Relaxed structures from a DFT study of cyclo[C(CH)CCHCHCH] adsorbed on Pt(111)

They can include metastable forms and reference structures, such as a clean host or a free molecule. Learned potentials proposed many of the starting structures, and made any amorphous part.

A slab (C6H4Pt76), relaxed in rev-vdW-DF2 with the first 38 atoms held:
86
Lattice="12.1874 0 0 -6.0937 10.5546 0 0 0 25" pbc="T T F"
Pt 0 0 6
Pt 4.811 0.555 6
Pt 9.622 1.111 6
Pt 2.245 1.667 6
Pt 7.056 2.222 6
Pt -0.321 2.777 6
Pt 4.49 3.333 6
Pt 9.301 3.889 6
Pt 1.924 4.444 6
Pt 6.735 5 6
Pt -0.641 5.555 6
Pt 4.169 6.111 6
Pt -3.207 6.666 6
Pt 1.604 7.222 6
Pt 6.414 7.777 6
Pt -0.962 8.333 6
Pt 3.849 8.888 6
Pt -3.528 9.444 6
Pt 1.283 9.999 6
Pt 3.207 0.37 8.283
Pt 8.018 0.926 8.283
Pt 0.641 1.481 8.283
Pt 5.452 2.037 8.283
Pt 10.263 2.592 8.283
Pt 2.886 3.148 8.283
Pt 7.697 3.703 8.283
Pt 0.321 4.259 8.283
Pt 5.132 4.814 8.283
Pt -2.245 5.37 8.283
Pt 2.566 5.925 8.283
Pt 7.377 6.481 8.283
Pt 0 7.036 8.283
Pt 4.811 7.592 8.283
Pt -2.566 8.147 8.283
Pt 2.245 8.703 8.283
Pt -5.132 9.258 8.283
Pt -0.321 9.814 8.283
Pt 4.49 10.369 8.283
Pt 1.623 0.163 10.526
Pt 6.443 0.707 10.529
Pt 11.228 1.296 10.525
Pt 3.869 1.823 10.524
Pt 8.667 2.402 10.529
Pt 1.297 2.949 10.518
Pt 6.109 3.499 10.536
Pt -1.271 4.08 10.534
Pt 8.343 5.182 10.537
Pt -1.599 6.848 10.537
Pt -1.899 9.593 10.532
Pt 3.564 4.625 10.551
Pt 0.99 5.748 10.56
Pt 5.766 6.289 10.601
Pt 3.229 7.406 10.594
Pt -4.201 7.937 10.594
Pt 0.684 8.475 10.607
Pt 5.46 9.057 10.563
Pt 2.914 10.161 10.577
Pt 0.062 0.064 12.782
Pt 4.852 0.52 12.831
Pt 9.637 1.2 12.846
Pt 2.293 1.633 12.828
Pt 7.086 2.212 12.843
Pt -0.311 2.79 12.824
Pt 4.535 3.221 12.833
Pt 9.322 3.901 12.837
Pt 1.907 4.336 12.788
Pt 6.791 4.951 12.831
Pt -0.621 5.553 12.826
Pt -3.465 9.443 12.831
Pt 4.19 5.923 12.886
Pt -3.151 6.651 12.852
Pt -0.929 8.323 12.86
Pt 3.854 9.078 12.898
Pt 1.288 10.04 12.862
Pt 1.642 7.274 12.987
Pt 6.522 7.783 12.974
C 4.668 8.072 14.378
C 2.705 6.431 14.463
C 4.01 6.852 14.883
H 2.215 5.669 15.085
C 5.933 8.182 15.076
H 6.435 9.129 15.278
C 4.871 6.296 15.923
C 6 7.06 16.015
H 4.65 5.388 16.483
H 6.842 6.878 16.68

A slab (C6H4Pt76), relaxed in rev-vdW-DF2 with the first 38 atoms held:
86
Lattice="12.1874 0 0 -6.0937 10.5546 0 0 0 25" pbc="T T F"
Pt 0 0 6
Pt 4.811 0.555 6
Pt 9.622 1.111 6
Pt 2.245 1.667 6
Pt 7.056 2.222 6
Pt -0.321 2.777 6
Pt 4.49 3.333 6
Pt 9.301 3.889 6
Pt 1.924 4.444 6
Pt 6.735 5 6
Pt -0.641 5.555 6
Pt 4.169 6.111 6
Pt -3.207 6.666 6
Pt 1.604 7.222 6
Pt 6.414 7.777 6
Pt -0.962 8.333 6
Pt 3.849 8.888 6
Pt -3.528 9.444 6
Pt 1.283 9.999 6
Pt 3.207 0.37 8.283
Pt 8.018 0.926 8.283
Pt 0.641 1.481 8.283
Pt 5.452 2.037 8.283
Pt 10.263 2.592 8.283
Pt 2.886 3.148 8.283
Pt 7.697 3.703 8.283
Pt 0.321 4.259 8.283
Pt 5.132 4.814 8.283
Pt -2.245 5.37 8.283
Pt 2.566 5.925 8.283
Pt 7.377 6.481 8.283
Pt 0 7.036 8.283
Pt 4.811 7.592 8.283
Pt -2.566 8.147 8.283
Pt 2.245 8.703 8.283
Pt -5.132 9.258 8.283
Pt -0.321 9.814 8.283
Pt 4.49 10.369 8.283
Pt 1.58 0.186 10.531
Pt 11.208 1.308 10.533
Pt 8.664 2.414 10.541
Pt 1.287 2.953 10.533
Pt 6.091 3.496 10.537
Pt 3.529 4.601 10.535
Pt 8.331 5.176 10.532
Pt 5.756 6.283 10.53
Pt -1.611 6.844 10.541
Pt -4.188 7.958 10.536
Pt 5.421 9.066 10.526
Pt -1.942 9.626 10.537
Pt 6.405 0.711 10.591
Pt 3.864 1.806 10.596
Pt -1.263 4.117 10.588
Pt 0.956 5.736 10.576
Pt 3.179 7.381 10.583
Pt 0.654 8.501 10.566
Pt 2.854 10.185 10.584
Pt -1.117 8.34 12.739
Pt 12.151 0.001 12.831
Pt 9.637 1.13 12.837
Pt 7.065 2.225 12.812
Pt -0.321 2.795 12.831
Pt 9.327 3.911 12.84
Pt 1.958 4.374 12.83
Pt 6.738 4.984 12.831
Pt -3.275 6.643 12.827
Pt 6.39 7.762 12.83
Pt 3.893 8.85 12.847
Pt -3.633 9.45 12.833
Pt 2.192 1.659 12.856
Pt 4.504 3.321 12.852
Pt 4.216 6.058 12.853
Pt 1.402 9.934 12.921
Pt 4.703 0.594 12.989
Pt -0.619 5.621 13.043
Pt 1.712 7.122 12.952
C 0.098 9.468 14.329
C 0.362 6.885 14.455
C -0.339 8.139 14.781
C -0.779 10.472 14.957
H 5.752 0.844 15.347
H 0.611 6.214 15.292
C -1.423 8.371 15.744
C -1.697 9.709 15.818
H -1.949 7.572 16.266
H -2.468 10.165 16.439

A slab (C6H4Pt76), relaxed in rev-vdW-DF2 with the first 38 atoms held:
86
Lattice="12.1874 0 0 -6.0937 10.5546 0 0 0 25" pbc="T T F"
Pt 0 0 6
Pt 4.811 0.555 6
Pt 9.622 1.111 6
Pt 2.245 1.667 6
Pt 7.056 2.222 6
Pt -0.321 2.777 6
Pt 4.49 3.333 6
Pt 9.301 3.889 6
Pt 1.924 4.444 6
Pt 6.735 5 6
Pt -0.641 5.555 6
Pt 4.169 6.111 6
Pt -3.207 6.666 6
Pt 1.604 7.222 6
Pt 6.414 7.777 6
Pt -0.962 8.333 6
Pt 3.849 8.888 6
Pt -3.528 9.444 6
Pt 1.283 9.999 6
Pt 3.207 0.37 8.283
Pt 8.018 0.926 8.283
Pt 0.641 1.481 8.283
Pt 5.452 2.037 8.283
Pt 10.263 2.592 8.283
Pt 2.886 3.148 8.283
Pt 7.697 3.703 8.283
Pt 0.321 4.259 8.283
Pt 5.132 4.814 8.283
Pt -2.245 5.37 8.283
Pt 2.566 5.925 8.283
Pt 7.377 6.481 8.283
Pt 0 7.036 8.283
Pt 4.811 7.592 8.283
Pt -2.566 8.147 8.283
Pt 2.245 8.703 8.283
Pt -5.132 9.258 8.283
Pt -0.321 9.814 8.283
Pt 4.49 10.369 8.283
Pt 6.403 0.739 10.533
Pt 8.684 2.394 10.539
Pt 6.107 3.508 10.526
Pt -1.266 4.058 10.535
Pt 3.525 4.628 10.538
Pt 8.354 5.179 10.535
Pt 0.957 5.747 10.527
Pt 5.774 6.282 10.511
Pt -1.603 6.855 10.54
Pt 3.205 7.415 10.537
Pt -4.155 7.973 10.547
Pt 0.622 8.529 10.54
Pt 5.457 9.087 10.546
Pt 2.886 10.188 10.541
Pt 1.608 0.188 10.602
Pt 11.26 1.263 10.6
Pt 3.833 1.85 10.569
Pt 1.295 2.949 10.568
Pt -1.966 9.634 10.598
Pt 6.393 7.71 12.745
Pt 4.857 0.578 12.841
Pt 9.646 1.12 12.85
Pt 7.089 2.233 12.829
Pt -0.324 2.821 12.845
Pt 4.556 3.381 12.819
Pt 9.32 3.893 12.837
Pt 1.917 4.532 12.823
Pt 6.766 4.994 12.824
Pt -0.642 5.585 12.834
Pt 4.164 6.128 12.826
Pt -3.195 6.658 12.834
Pt 1.597 7.257 12.829
Pt -0.968 8.356 12.847
Pt 3.84 8.9 12.832
Pt 1.297 10.017 12.835
Pt 2.312 1.819 12.944
Pt 0.017 0.001 12.988
Pt -3.529 9.451 12.99
C -4.827 9.952 14.563
C 2.261 1.686 14.874
H 6.494 7.986 15.256
C 1.758 0.524 15.413
H 2.613 2.503 15.513
C 6.924 8.957 15.513
C 1.597 0.156 16.768
C -5.059 9.423 16.817
H 1.867 0.775 17.623
H 6.887 8.872 17.723
